Relaxed structures from a DFT study of these cases:
- a 2-atom Sb cluster on Si(111), with one CH3 on each top Si atom
- a single Sb adatom on Si(111), with one CH3 on each top Si atom
- a 3-atom Sb cluster on Si(111), with one CH3 on each top Si atom
- a 4-atom Sb cluster on Si(111), with one CH3 on each top Si atom
- a 5-atom Sb cluster on Si(111), with one CH3 on each top Si atom
- a 6-atom Sb cluster on Si(111), with one CH3 on each top Si atom

They can include metastable forms and reference structures, such as a clean host or a free molecule. Learned potentials proposed many of the starting structures, and made any amorphous part.

A slab (C9H36Sb4Si54, net moment 0.1 μB), relaxed in PBEsol with the first 27 atoms held:
103
Lattice="11.531 0 0 -5.7655 9.9861 0 0 0 29.4" pbc="T T F"
H 1.919 1.111 2
H 5.762 1.111 2
H 9.606 1.111 2
H -0.003 4.44 2
H 3.841 4.44 2
H 7.684 4.44 2
H -1.925 7.769 2
H 1.919 7.769 2
H 5.762 7.769 2
Si 1.919 1.111 3.496
Si 5.762 1.111 3.496
Si 9.606 1.111 3.496
Si -0.003 4.44 3.496
Si 3.841 4.44 3.496
Si 7.684 4.44 3.496
Si -1.925 7.769 3.496
Si 1.919 7.769 3.496
Si 5.762 7.769 3.496
Si 3.841 0.002 4.28
Si 7.684 0.002 4.28
Si 11.528 0.002 4.28
Si 1.919 3.33 4.28
Si 5.762 3.33 4.28
Si 9.606 3.33 4.28
Si -0.003 6.659 4.28
Si 3.841 6.659 4.28
Si 7.684 6.659 4.28
Si 3.84 0.001 6.625
Si 7.684 0.002 6.625
Si 11.528 0.002 6.625
Si 1.918 3.33 6.625
Si 5.762 3.33 6.625
Si 9.606 3.33 6.625
Si -3.846 6.659 6.625
Si -0.004 6.659 6.624
Si 3.841 6.659 6.625
Si -0.003 2.221 7.408
Si 3.84 2.22 7.405
Si 7.684 2.221 7.407
Si -1.925 5.549 7.408
Si 5.763 5.55 7.405
Si 1.918 5.55 7.405
Si -3.847 8.878 7.408
Si -0.003 8.878 7.407
Si 3.841 8.878 7.407
Si -0.003 2.221 9.755
Si 3.84 2.22 9.751
Si 7.684 2.221 9.754
Si -1.925 5.549 9.755
Si 1.918 5.55 9.75
Si 5.764 5.551 9.751
Si -3.847 8.879 9.756
Si -0.003 8.878 9.754
Si 3.841 8.878 9.755
Si 1.919 1.112 10.545
Si 5.762 1.112 10.543
Si 9.606 1.111 10.543
Si -0.002 4.44 10.544
Si 3.841 4.44 10.531
Si 7.684 4.44 10.544
Si -1.925 7.769 10.543
Si 1.919 7.768 10.542
Si 5.762 7.768 10.545
C 5.758 1.11 12.447
C 9.605 1.112 12.447
C 0.001 4.439 12.449
C 3.839 4.44 12.432
C 7.687 4.44 12.448
C -1.924 7.767 12.447
C 1.919 7.769 12.447
C 5.763 7.765 12.45
C 1.919 1.107 12.45
H 2.557 0.299 12.84
H 6.398 0.305 12.842
H 10.247 0.308 12.841
H 0.901 0.953 12.841
H 4.739 0.958 12.838
H 8.588 0.959 12.84
H 6.131 2.068 12.846
H 9.981 2.07 12.84
H 0.641 3.633 12.841
H 4.484 3.642 12.835
H 8.329 3.635 12.839
H -1.017 4.287 12.843
H 2.822 4.281 12.827
H 6.671 4.286 12.848
H 0.38 5.394 12.845
H 4.206 5.399 12.833
H 8.064 5.397 12.841
H -1.278 6.966 12.839
H 2.563 6.967 12.843
H 6.405 6.961 12.842
H -2.94 7.609 12.841
H 0.902 7.611 12.84
H 4.747 7.606 12.845
H -1.552 8.726 12.84
H 2.291 8.728 12.839
H 6.136 8.723 12.845
H 2.296 2.061 12.852
Sb 2.365 5.485 15.943
Sb 5.541 3.399 15.976
Sb 4.987 6.026 16.599
Sb 2.926 2.891 16.685

A slab (C9H36Sb4Si54), relaxed in rev-vdW-DF2 with the first 27 atoms held:
103
Lattice="11.531 0 0 -5.7655 9.9861 0 0 0 29.4" pbc="T T F"
H 1.919 1.111 2
H 5.762 1.111 2
H 9.606 1.111 2
H -0.003 4.44 2
H 3.841 4.44 2
H 7.684 4.44 2
H -1.925 7.769 2
H 1.919 7.769 2
H 5.762 7.769 2
Si 1.919 1.111 3.496
Si 5.762 1.111 3.496
Si 9.606 1.111 3.496
Si -0.003 4.44 3.496
Si 3.841 4.44 3.496
Si 7.684 4.44 3.496
Si -1.925 7.769 3.496
Si 1.919 7.769 3.496
Si 5.762 7.769 3.496
Si 3.841 0.002 4.28
Si 7.684 0.002 4.28
Si 11.528 0.002 4.28
Si 1.919 3.33 4.28
Si 5.762 3.33 4.28
Si 9.606 3.33 4.28
Si -0.003 6.659 4.28
Si 3.841 6.659 4.28
Si 7.684 6.659 4.28
Si 3.84 0 6.635
Si 7.684 0.002 6.637
Si 11.529 0.002 6.637
Si 1.918 3.33 6.636
Si 5.763 3.33 6.636
Si 9.606 3.33 6.637
Si -3.845 6.66 6.635
Si -0.005 6.66 6.635
Si 3.841 6.66 6.636
Si -0.003 2.22 7.432
Si 3.84 2.218 7.426
Si 7.685 2.221 7.431
Si -1.925 5.55 7.432
Si 1.917 5.551 7.425
Si 5.765 5.551 7.426
Si -3.847 8.878 7.434
Si -0.003 8.878 7.43
Si 3.841 8.879 7.431
Si -0.003 2.22 9.789
Si 3.84 2.218 9.779
Si 7.684 2.221 9.788
Si -1.925 5.55 9.789
Si 1.916 5.551 9.779
Si 5.765 5.552 9.78
Si -3.847 8.879 9.792
Si -0.004 8.878 9.787
Si 3.842 8.879 9.788
Si 1.92 1.113 10.587
Si 5.761 1.111 10.58
Si 9.606 1.111 10.587
Si -0.002 4.44 10.583
Si 3.841 4.44 10.559
Si 7.683 4.44 10.583
Si -1.925 7.768 10.588
Si 1.919 7.769 10.579
Si 5.761 7.767 10.586
C 1.924 1.116 12.503
C 5.759 1.114 12.495
C 9.605 1.112 12.502
C 0.002 4.441 12.498
C 3.841 4.435 12.466
C 7.676 4.442 12.498
C -1.923 7.769 12.503
C 1.924 7.765 12.494
C 5.758 7.76 12.502
H 2.552 0.305 12.898
H 6.385 0.302 12.893
H 10.235 0.302 12.897
H 0.907 0.979 12.9
H 4.741 0.982 12.891
H 8.588 0.972 12.896
H 2.314 2.066 12.898
H 6.15 2.064 12.888
H 9.992 2.063 12.896
H 0.634 3.631 12.892
H 4.476 3.628 12.86
H 8.3 3.629 12.897
H -1.014 4.302 12.896
H 2.826 4.282 12.864
H 6.657 4.308 12.889
H 0.391 5.391 12.891
H 4.219 5.385 12.872
H 8.065 5.392 12.894
H 6.386 6.947 12.895
H -1.29 6.96 12.897
H 2.559 6.955 12.883
H -2.939 7.626 12.899
H 0.91 7.618 12.893
H 4.741 7.615 12.894
H -1.538 8.721 12.896
H 2.31 8.715 12.892
H 6.143 8.709 12.902
Sb 5.44 3.404 15.999
Sb 2.241 5.514 15.984
Sb 2.78 2.857 16.641
Sb 4.905 6.076 16.596

A slab (C9H36Sb4Si54), relaxed in PBEsol with the first 27 atoms held:
103
Lattice="11.531 0 0 -5.7655 9.9861 0 0 0 29.4" pbc="T T F"
H 1.919 1.111 2
H 5.762 1.111 2
H 9.606 1.111 2
H -0.003 4.44 2
H 3.841 4.44 2
H 7.684 4.44 2
H -1.925 7.769 2
H 1.919 7.769 2
H 5.762 7.769 2
Si 1.919 1.111 3.496
Si 5.762 1.111 3.496
Si 9.606 1.111 3.496
Si -0.003 4.44 3.496
Si 3.841 4.44 3.496
Si 7.684 4.44 3.496
Si -1.925 7.769 3.496
Si 1.919 7.769 3.496
Si 5.762 7.769 3.496
Si 3.841 0.002 4.28
Si 7.684 0.002 4.28
Si 11.528 0.002 4.28
Si 1.919 3.33 4.28
Si 5.762 3.33 4.28
Si 9.606 3.33 4.28
Si -0.003 6.659 4.28
Si 3.841 6.659 4.28
Si 7.684 6.659 4.28
Si 3.84 0.002 6.627
Si 7.683 0.002 6.625
Si 11.528 0.001 6.625
Si 1.92 3.332 6.624
Si 5.759 3.332 6.624
Si 9.606 3.332 6.625
Si -0.004 6.659 6.626
Si 3.84 6.657 6.624
Si 7.683 6.659 6.627
Si -0.001 2.223 7.4
Si 3.84 2.221 7.409
Si 7.681 2.223 7.4
Si 1.917 5.55 7.409
Si -1.926 5.55 7.408
Si 5.761 5.55 7.409
Si -3.848 8.879 7.408
Si -0.004 8.879 7.408
Si 3.839 8.876 7.4
Si 0 2.224 9.744
Si 7.678 2.224 9.744
Si 3.839 8.874 9.744
Si 3.84 2.221 9.758
Si -1.927 5.55 9.756
Si 1.917 5.55 9.758
Si 5.761 5.551 9.758
Si -3.848 8.879 9.756
Si -0.004 8.879 9.756
Si 1.916 1.112 10.543
Si 5.763 1.112 10.543
Si 9.604 1.112 10.505
Si -0.006 4.439 10.543
Si 3.839 4.441 10.545
Si 7.683 4.44 10.544
Si -1.926 7.769 10.544
Si 1.918 7.77 10.543
Si 5.76 7.771 10.543
C 1.909 1.114 12.449
C 5.771 1.117 12.449
C 9.603 1.115 12.402
C -0.009 4.429 12.45
C 7.681 4.436 12.45
C -1.926 7.77 12.449
C 1.92 7.773 12.45
C 5.75 7.777 12.449
C 3.836 4.439 12.451
H 2.562 0.32 12.846
H 6.434 0.329 12.844
H 10.286 0.345 12.8
H 0.892 0.943 12.839
H 4.759 0.942 12.848
H 8.594 0.909 12.797
H 2.267 2.079 12.843
H 6.128 2.086 12.835
H 9.928 2.093 12.796
H 0.633 3.622 12.837
H 4.493 3.646 12.843
H 8.328 3.637 12.845
H -1.026 4.271 12.843
H 2.82 4.265 12.841
H 6.664 4.275 12.841
H 0.366 5.385 12.849
H 4.193 5.404 12.845
H 8.049 5.397 12.845
H -1.269 6.978 12.843
H 2.571 6.977 12.844
H 6.413 6.992 12.849
H -2.941 7.598 12.842
H 0.904 7.609 12.843
H 4.733 7.594 12.833
H -1.568 8.736 12.841
H 2.284 8.737 12.842
H 6.093 8.748 12.843
Sb 8.153 1.827 15.994
Sb -0.563 1.994 15.984
Sb 3.94 9.459 15.983
Sb 9.617 1.093 18.296

A slab (C9H36Sb4Si54), relaxed in rev-vdW-DF2 with the first 27 atoms held:
103
Lattice="11.531 0 0 -5.7655 9.9861 0 0 0 29.4" pbc="T T F"
H 1.919 1.111 2
H 5.762 1.111 2
H 9.606 1.111 2
H -0.003 4.44 2
H 3.841 4.44 2
H 7.684 4.44 2
H -1.925 7.769 2
H 1.919 7.769 2
H 5.762 7.769 2
Si 1.919 1.111 3.496
Si 5.762 1.111 3.496
Si 9.606 1.111 3.496
Si -0.003 4.44 3.496
Si 3.841 4.44 3.496
Si 7.684 4.44 3.496
Si -1.925 7.769 3.496
Si 1.919 7.769 3.496
Si 5.762 7.769 3.496
Si 3.841 0.002 4.28
Si 7.684 0.002 4.28
Si 11.528 0.002 4.28
Si 1.919 3.33 4.28
Si 5.762 3.33 4.28
Si 9.606 3.33 4.28
Si -0.003 6.659 4.28
Si 3.841 6.659 4.28
Si 7.684 6.659 4.28
Si 3.841 0.002 6.637
Si 7.683 0.002 6.636
Si 11.528 0.001 6.636
Si 1.921 3.331 6.635
Si 5.76 3.332 6.635
Si 9.606 3.331 6.636
Si -0.003 6.659 6.637
Si 3.84 6.657 6.635
Si 7.684 6.659 6.637
Si 0 2.222 7.423
Si 3.841 2.221 7.431
Si 7.682 2.223 7.423
Si -1.925 5.55 7.43
Si 1.919 5.549 7.431
Si 5.762 5.55 7.431
Si -3.847 8.878 7.43
Si -0.003 8.878 7.43
Si 3.84 8.875 7.423
Si 0.001 2.223 9.777
Si 3.841 2.22 9.789
Si 7.68 2.223 9.777
Si -1.925 5.55 9.788
Si 1.918 5.549 9.789
Si 5.763 5.55 9.789
Si -3.846 8.878 9.788
Si -0.003 8.878 9.788
Si 3.84 8.874 9.777
Si 9.606 1.111 10.549
Si 1.917 1.111 10.582
Si 5.764 1.111 10.581
Si -0.004 4.439 10.582
Si 3.84 4.44 10.584
Si 7.685 4.439 10.582
Si -1.925 7.768 10.584
Si 1.92 7.769 10.582
Si 5.762 7.77 10.581
C 1.913 1.112 12.498
C 5.772 1.115 12.498
C 9.605 1.113 12.457
C -0.006 4.43 12.499
C 3.838 4.438 12.501
C 7.684 4.436 12.499
C -1.924 7.769 12.5
C 1.922 7.772 12.499
C 5.754 7.775 12.498
H 2.551 0.31 12.895
H 6.418 0.318 12.893
H 10.272 0.335 12.854
H 8.597 0.926 12.852
H 0.897 0.959 12.891
H 4.759 0.959 12.897
H 2.287 2.068 12.893
H 6.144 2.075 12.886
H 9.946 2.082 12.851
H 0.623 3.616 12.887
H 4.479 3.636 12.895
H 8.317 3.628 12.894
H -1.023 4.288 12.892
H 2.823 4.284 12.893
H 6.667 4.291 12.891
H 0.382 5.379 12.898
H 4.212 5.394 12.896
H 8.066 5.387 12.895
H -1.283 6.967 12.893
H 2.559 6.967 12.893
H 6.4 6.98 12.897
H -2.939 7.615 12.894
H 0.907 7.625 12.894
H 4.738 7.611 12.885
H -1.55 8.725 12.893
H 2.301 8.727 12.892
H 6.115 8.735 12.893
Sb 8.141 1.838 16.103
Sb -0.548 2.003 16.096
Sb 3.94 9.446 16.095
Sb 9.616 1.096 18.425

A slab (C9H36Sb5Si54, net moment 0.8 μB), relaxed in r2SCAN+rVV10 with the first 27 atoms held:
104
Lattice="11.531 0 0 -5.7655 9.9861 0 0 0 29.4" pbc="T T F"
H 1.919 1.111 2
H 5.762 1.111 2
H 9.606 1.111 2
H -0.003 4.44 2
H 3.841 4.44 2
H 7.684 4.44 2
H -1.925 7.769 2
H 1.919 7.769 2
H 5.762 7.769 2
Si 1.919 1.111 3.496
Si 5.762 1.111 3.496
Si 9.606 1.111 3.496
Si -0.003 4.44 3.496
Si 3.841 4.44 3.496
Si 7.684 4.44 3.496
Si -1.925 7.769 3.496
Si 1.919 7.769 3.496
Si 5.762 7.769 3.496
Si 3.841 0.002 4.28
Si 7.684 0.002 4.28
Si 11.528 0.002 4.28
Si 1.919 3.33 4.28
Si 5.762 3.33 4.28
Si 9.606 3.33 4.28
Si -0.003 6.659 4.28
Si 3.841 6.659 4.28
Si 7.684 6.659 4.28
Si 3.835 0.005 6.631
Si 7.678 0.004 6.63
Si 11.524 0.005 6.631
Si 1.914 3.335 6.629
Si 5.756 3.334 6.63
Si 9.601 3.334 6.63
Si -0.008 6.662 6.631
Si 3.837 6.662 6.63
Si 7.679 6.662 6.631
Si -0.007 2.225 7.424
Si 3.834 2.224 7.428
Si 7.677 2.225 7.423
Si -1.93 5.553 7.427
Si 1.915 5.553 7.427
Si 5.757 5.553 7.43
Si -3.852 8.881 7.429
Si -0.009 8.88 7.428
Si 3.836 8.88 7.425
Si -0.011 2.23 9.771
Si 3.829 2.229 9.777
Si 7.672 2.229 9.771
Si -1.933 5.558 9.777
Si 1.913 5.559 9.777
Si 5.753 5.558 9.781
Si -3.854 8.886 9.78
Si -0.012 8.884 9.777
Si 3.832 8.886 9.773
Si 1.907 1.119 10.579
Si 5.75 1.118 10.572
Si 9.595 1.122 10.563
Si -0.01 4.449 10.573
Si 3.831 4.447 10.583
Si 7.676 4.447 10.575
Si -1.934 7.775 10.583
Si 1.911 7.777 10.579
Si 5.752 7.778 10.579
C 1.894 1.117 12.482
C 5.745 1.117 12.472
C 9.592 1.119 12.46
C -0.019 4.447 12.474
C 3.823 4.444 12.486
C 7.675 4.435 12.479
C -1.937 7.77 12.486
C 1.908 7.783 12.482
C 5.744 7.78 12.483
H 10.214 0.31 12.849
H 2.502 0.302 12.879
H 6.377 0.32 12.869
H 0.879 0.996 12.867
H 4.738 0.974 12.868
H 8.586 0.98 12.862
H 2.289 2.053 12.88
H 6.127 2.061 12.866
H 9.983 2.054 12.865
H 0.57 3.619 12.873
H 4.45 3.642 12.881
H 8.285 3.612 12.86
H -1.035 4.341 12.861
H 2.813 4.3 12.875
H 6.665 4.311 12.874
H 0.393 5.375 12.874
H 4.202 5.388 12.881
H 8.08 5.365 12.881
H -1.318 6.961 12.877
H 2.515 6.968 12.879
H 6.365 6.975 12.88
H -2.948 7.637 12.877
H 4.733 7.647 12.873
H 0.897 7.671 12.879
H -1.547 8.71 12.881
H 2.314 8.72 12.87
H 6.129 8.724 12.874
Sb 0.043 1.986 16.14
Sb 7.203 2.591 16.099
Sb -1.849 3.861 16.116
Sb 1.845 9.935 16.131
Sb 4.546 9.539 16.156

A slab (C9H36Sb5Si54, net moment 0.9 μB), relaxed in r2SCAN+rVV10 with the first 27 atoms held:
104
Lattice="11.531 0 0 -5.7655 9.9861 0 0 0 29.4" pbc="T T F"
H 1.919 1.111 2
H 5.762 1.111 2
H 9.606 1.111 2
H -0.003 4.44 2
H 3.841 4.44 2
H 7.684 4.44 2
H -1.925 7.769 2
H 1.919 7.769 2
H 5.762 7.769 2
Si 1.919 1.111 3.496
Si 5.762 1.111 3.496
Si 9.606 1.111 3.496
Si -0.003 4.44 3.496
Si 3.841 4.44 3.496
Si 7.684 4.44 3.496
Si -1.925 7.769 3.496
Si 1.919 7.769 3.496
Si 5.762 7.769 3.496
Si 3.841 0.002 4.28
Si 7.684 0.002 4.28
Si 11.528 0.002 4.28
Si 1.919 3.33 4.28
Si 5.762 3.33 4.28
Si 9.606 3.33 4.28
Si -0.003 6.659 4.28
Si 3.841 6.659 4.28
Si 7.684 6.659 4.28
Si 3.836 0.006 6.63
Si 7.679 0.005 6.629
Si 11.521 0.005 6.63
Si 1.913 3.334 6.631
Si 5.757 3.333 6.63
Si 9.6 3.331 6.629
Si -0.007 6.662 6.63
Si 3.834 6.662 6.631
Si 7.678 6.662 6.63
Si -0.009 2.224 7.427
Si 3.835 2.225 7.427
Si 7.678 2.223 7.426
Si -1.93 5.551 7.422
Si 1.913 5.552 7.428
Si 5.756 5.552 7.423
Si -3.853 8.882 7.421
Si -0.008 8.882 7.423
Si 3.834 8.882 7.426
Si -0.014 2.228 9.777
Si 3.832 2.23 9.777
Si 7.675 2.225 9.777
Si -1.934 5.552 9.77
Si 1.909 5.556 9.779
Si 5.751 5.555 9.772
Si -3.86 8.889 9.768
Si -0.012 8.886 9.771
Si 3.827 8.887 9.776
Si 1.909 1.12 10.573
Si 5.751 1.117 10.576
Si 9.596 1.118 10.582
Si -0.014 4.447 10.579
Si 3.83 4.447 10.581
Si 7.672 4.446 10.569
Si -1.938 7.775 10.554
Si 1.906 7.775 10.578
Si 5.75 7.776 10.564
C 1.905 1.113 12.474
C 5.745 1.113 12.479
C 9.591 1.121 12.485
C -0.021 4.446 12.481
C 3.827 4.446 12.484
C 7.668 4.452 12.471
C -1.937 7.775 12.454
C 1.9 7.776 12.482
C 5.748 7.774 12.466
H -1.33 6.955 12.845
H -1.522 8.709 12.838
H 2.521 0.3 12.865
H 6.362 0.302 12.872
H 10.199 0.305 12.882
H 0.896 0.979 12.87
H 4.735 0.983 12.871
H 8.579 1.005 12.875
H 2.298 2.049 12.874
H 6.137 2.052 12.876
H 9.994 2.057 12.876
H 0.593 3.634 12.875
H 4.431 3.625 12.876
H 8.285 3.644 12.87
H -1.031 4.322 12.875
H 2.815 4.332 12.875
H 6.658 4.327 12.867
H 0.373 5.384 12.877
H 4.235 5.378 12.879
H 8.063 5.392 12.86
H 2.52 6.969 12.876
H 6.371 6.967 12.858
H 0.89 7.64 12.873
H 4.74 7.641 12.862
H -2.942 7.668 12.867
H 2.288 8.717 12.875
H 6.141 8.712 12.863
Sb -0.663 6.812 16.012
Sb -1.804 9.355 15.991
Sb 6.542 6.409 16.128
Sb -4.46 9.084 16.105
Sb -2.627 5.022 16.165

A slab (C9H36Sb5Si54, net moment 0.7 μB), relaxed in r2SCAN+rVV10 with the first 27 atoms held:
104
Lattice="11.531 0 0 -5.7655 9.9861 0 0 0 29.4" pbc="T T F"
H 1.919 1.111 2
H 5.762 1.111 2
H 9.606 1.111 2
H -0.003 4.44 2
H 3.841 4.44 2
H 7.684 4.44 2
H -1.925 7.769 2
H 1.919 7.769 2
H 5.762 7.769 2
Si 1.919 1.111 3.496
Si 5.762 1.111 3.496
Si 9.606 1.111 3.496
Si -0.003 4.44 3.496
Si 3.841 4.44 3.496
Si 7.684 4.44 3.496
Si -1.925 7.769 3.496
Si 1.919 7.769 3.496
Si 5.762 7.769 3.496
Si 3.841 0.002 4.28
Si 7.684 0.002 4.28
Si 11.528 0.002 4.28
Si 1.919 3.33 4.28
Si 5.762 3.33 4.28
Si 9.606 3.33 4.28
Si -0.003 6.659 4.28
Si 3.841 6.659 4.28
Si 7.684 6.659 4.28
Si 3.841 0.002 6.629
Si 7.684 0.001 6.628
Si 11.529 0.002 6.628
Si 1.919 3.332 6.627
Si 5.761 3.331 6.627
Si 9.606 3.331 6.628
Si -0.002 6.659 6.628
Si 3.841 6.659 6.627
Si 7.684 6.659 6.629
Si -0.002 2.221 7.414
Si 3.839 2.221 7.418
Si 7.682 2.222 7.413
Si 5.761 5.55 7.418
Si -1.925 5.55 7.416
Si 1.92 5.55 7.418
Si -3.846 8.878 7.419
Si -0.003 8.877 7.418
Si 3.841 8.878 7.415
Si -0.002 2.222 9.76
Si 3.839 2.221 9.766
Si 7.681 2.223 9.758
Si -1.923 5.55 9.764
Si 1.922 5.551 9.766
Si 5.762 5.551 9.768
Si -3.845 8.878 9.768
Si -0.002 8.877 9.766
Si 3.841 8.88 9.762
Si 9.604 1.115 10.55
Si 1.917 1.111 10.562
Si 5.761 1.111 10.556
Si 0 4.441 10.557
Si 3.841 4.439 10.566
Si 7.685 4.441 10.557
Si -1.923 7.768 10.565
Si 1.921 7.77 10.563
Si 5.762 7.771 10.562
C 9.606 1.113 12.444
C 1.909 1.109 12.463
C 5.76 1.111 12.454
C -0.004 4.439 12.456
C 3.839 4.437 12.467
C 7.69 4.43 12.457
C -1.922 7.763 12.467
C 1.924 7.776 12.464
C 5.759 7.772 12.463
H 10.222 0.302 12.836
H 8.6 0.98 12.849
H 8.296 3.608 12.844
H -1.017 4.333 12.848
H 2.514 0.292 12.862
H 6.385 0.311 12.855
H 0.896 0.992 12.852
H 4.752 0.975 12.85
H 2.308 2.043 12.864
H 10.001 2.045 12.852
H 6.148 2.051 12.851
H 0.585 3.612 12.859
H 4.461 3.633 12.864
H 2.829 4.3 12.858
H 6.681 4.309 12.856
H 0.41 5.367 12.857
H 4.224 5.379 12.862
H 8.098 5.358 12.862
H -1.309 6.951 12.86
H 2.528 6.959 12.863
H 6.374 6.964 12.863
H -2.933 7.636 12.859
H 4.749 7.646 12.856
H 0.913 7.666 12.861
H -1.527 8.7 12.863
H 2.331 8.71 12.856
H 6.148 8.713 12.859
Sb 7.229 2.555 16.078
Sb -1.846 3.82 16.101
Sb 4.571 9.499 16.117
Sb 0.054 1.944 16.159
Sb 1.876 9.897 16.15

A slab (C9H36Sb5Si54, net moment 0.7 μB), relaxed in r2SCAN+rVV10 with the first 27 atoms held:
104
Lattice="11.531 0 0 -5.7655 9.9861 0 0 0 29.4" pbc="T T F"
H 1.919 1.111 2
H 5.762 1.111 2
H 9.606 1.111 2
H -0.003 4.44 2
H 3.841 4.44 2
H 7.684 4.44 2
H -1.925 7.769 2
H 1.919 7.769 2
H 5.762 7.769 2
Si 1.919 1.111 3.496
Si 5.762 1.111 3.496
Si 9.606 1.111 3.496
Si -0.003 4.44 3.496
Si 3.841 4.44 3.496
Si 7.684 4.44 3.496
Si -1.925 7.769 3.496
Si 1.919 7.769 3.496
Si 5.762 7.769 3.496
Si 3.841 0.002 4.28
Si 7.684 0.002 4.28
Si 11.528 0.002 4.28
Si 1.919 3.33 4.28
Si 5.762 3.33 4.28
Si 9.606 3.33 4.28
Si -0.003 6.659 4.28
Si 3.841 6.659 4.28
Si 7.684 6.659 4.28
Si 3.841 0.002 6.627
Si 7.684 0.001 6.625
Si 11.527 0.002 6.626
Si 1.919 3.33 6.628
Si 5.763 3.329 6.627
Si 9.606 3.328 6.626
Si -0.002 6.658 6.627
Si 3.84 6.659 6.627
Si 7.684 6.658 6.626
Si -0.003 2.22 7.419
Si 3.841 2.221 7.419
Si 7.684 2.219 7.418
Si -1.925 5.547 7.413
Si 1.919 5.549 7.42
Si 5.761 5.548 7.415
Si -3.848 8.879 7.412
Si -0.002 8.878 7.416
Si 3.839 8.879 7.417
Si -0.003 2.22 9.767
Si 3.841 2.22 9.767
Si 7.684 2.217 9.765
Si -1.926 5.545 9.758
Si 1.918 5.548 9.768
Si 5.761 5.548 9.76
Si -3.849 8.879 9.756
Si -0.005 8.875 9.762
Si 3.837 8.879 9.765
Si -1.931 7.764 10.547
Si 1.919 1.109 10.562
Si 5.761 1.108 10.563
Si 9.607 1.111 10.566
Si -0.005 4.439 10.564
Si 3.841 4.439 10.566
Si 7.683 4.438 10.553
Si 1.916 7.767 10.565
Si 5.761 7.769 10.55
C -1.923 7.766 12.442
C 5.768 7.768 12.448
C 1.922 1.106 12.461
C 5.761 1.106 12.464
C 9.606 1.113 12.467
C -0.007 4.44 12.463
C 3.845 4.44 12.467
C 7.685 4.445 12.452
C 1.915 7.769 12.466
H 8.088 5.382 12.841
H -1.317 6.948 12.836
H 6.387 6.957 12.836
H -1.507 8.699 12.829
H 6.171 8.702 12.846
H 2.532 0.291 12.856
H 6.37 0.291 12.858
H 10.213 0.296 12.863
H 0.913 0.981 12.859
H 4.752 0.982 12.859
H 8.595 0.998 12.86
H 2.322 2.041 12.857
H 6.161 2.042 12.86
H 10.011 2.047 12.86
H 0.6 3.623 12.858
H 4.444 3.617 12.86
H 8.296 3.634 12.852
H -1.017 4.325 12.861
H 2.832 4.333 12.861
H 6.676 4.33 12.852
H 0.394 5.374 12.86
H 4.259 5.369 12.862
H 2.529 6.958 12.861
H 0.905 7.642 12.861
H 4.763 7.64 12.852
H -2.926 7.66 12.859
H 2.311 8.707 12.859
Sb 6.816 6.382 16.073
Sb -0.407 6.858 16.092
Sb -1.572 9.359 16.084
Sb -2.351 5.026 16.173
Sb -4.23 9.059 16.163

A slab (C9H36Sb5Si54, net moment 1 μB), relaxed in r2SCAN+rVV10 with the first 27 atoms held:
104
Lattice="11.531 0 0 -5.7655 9.9861 0 0 0 29.4" pbc="T T F"
H 1.919 1.111 2
H 5.762 1.111 2
H 9.606 1.111 2
H -0.003 4.44 2
H 3.841 4.44 2
H 7.684 4.44 2
H -1.925 7.769 2
H 1.919 7.769 2
H 5.762 7.769 2
Si 1.919 1.111 3.496
Si 5.762 1.111 3.496
Si 9.606 1.111 3.496
Si -0.003 4.44 3.496
Si 3.841 4.44 3.496
Si 7.684 4.44 3.496
Si -1.925 7.769 3.496
Si 1.919 7.769 3.496
Si 5.762 7.769 3.496
Si 3.841 0.002 4.28
Si 7.684 0.002 4.28
Si 11.528 0.002 4.28
Si 1.919 3.33 4.28
Si 5.762 3.33 4.28
Si 9.606 3.33 4.28
Si -0.003 6.659 4.28
Si 3.841 6.659 4.28
Si 7.684 6.659 4.28
Si 3.84 0.002 6.629
Si 7.684 0.001 6.629
Si 11.527 0.001 6.628
Si 1.919 3.331 6.628
Si 5.761 3.33 6.629
Si 9.606 3.33 6.628
Si -0.003 6.659 6.628
Si 3.841 6.659 6.628
Si 7.683 6.659 6.629
Si -0.003 2.22 7.408
Si 3.839 2.221 7.411
Si 7.683 2.22 7.41
Si -1.926 5.549 7.409
Si 5.762 5.549 7.412
Si 1.919 5.55 7.411
Si -3.848 8.878 7.411
Si -0.004 8.877 7.41
Si 3.84 8.877 7.412
Si -0.003 2.218 9.757
Si 3.837 2.222 9.761
Si 7.681 2.219 9.759
Si -1.926 5.549 9.758
Si 5.761 5.549 9.763
Si 1.922 5.551 9.762
Si -3.85 8.879 9.762
Si -0.004 8.877 9.759
Si 3.84 8.875 9.763
Si 5.757 1.11 10.543
Si 9.606 1.11 10.543
Si -0.001 4.439 10.537
Si 7.683 4.438 10.545
Si -1.927 7.769 10.543
Si 1.917 1.111 10.552
Si 3.841 4.439 10.554
Si 1.917 7.769 10.553
Si 5.762 7.767 10.553
C 5.759 1.109 12.448
C -0.008 4.441 12.443
C 1.912 1.113 12.459
C 9.607 1.116 12.45
C 3.842 4.437 12.461
C 7.683 4.437 12.451
C -1.931 7.766 12.45
C 1.915 7.772 12.46
C 5.761 7.767 12.461
H 5.157 0.289 12.845
H 8.999 0.299 12.846
H 6.774 0.999 12.833
H 10.62 1.007 12.842
H 1.506 2.049 12.848
H 5.355 2.044 12.839
H 9.196 2.053 12.833
H -0.634 3.635 12.831
H 7.077 3.618 12.845
H 0.997 4.312 12.847
H 8.694 4.316 12.847
H -0.407 5.383 12.825
H 7.281 5.371 12.848
H -2.54 6.943 12.832
H -0.921 7.647 12.845
H -2.34 8.697 12.846
H 1.513 8.71 12.849
H 1.303 0.296 12.85
H 2.923 0.996 12.853
H 3.237 3.617 12.852
H 4.855 4.322 12.852
H 3.436 5.372 12.852
H 5.156 6.947 12.851
H 1.304 6.957 12.854
H 2.927 7.653 12.853
H 6.774 7.653 12.853
H 5.353 8.701 12.85
Sb 7.704 2.032 15.911
Sb -1.854 5.575 15.889
Sb -1.112 2.818 16.101
Sb 7.253 4.586 17.054
Sb -1.766 4.38 18.425
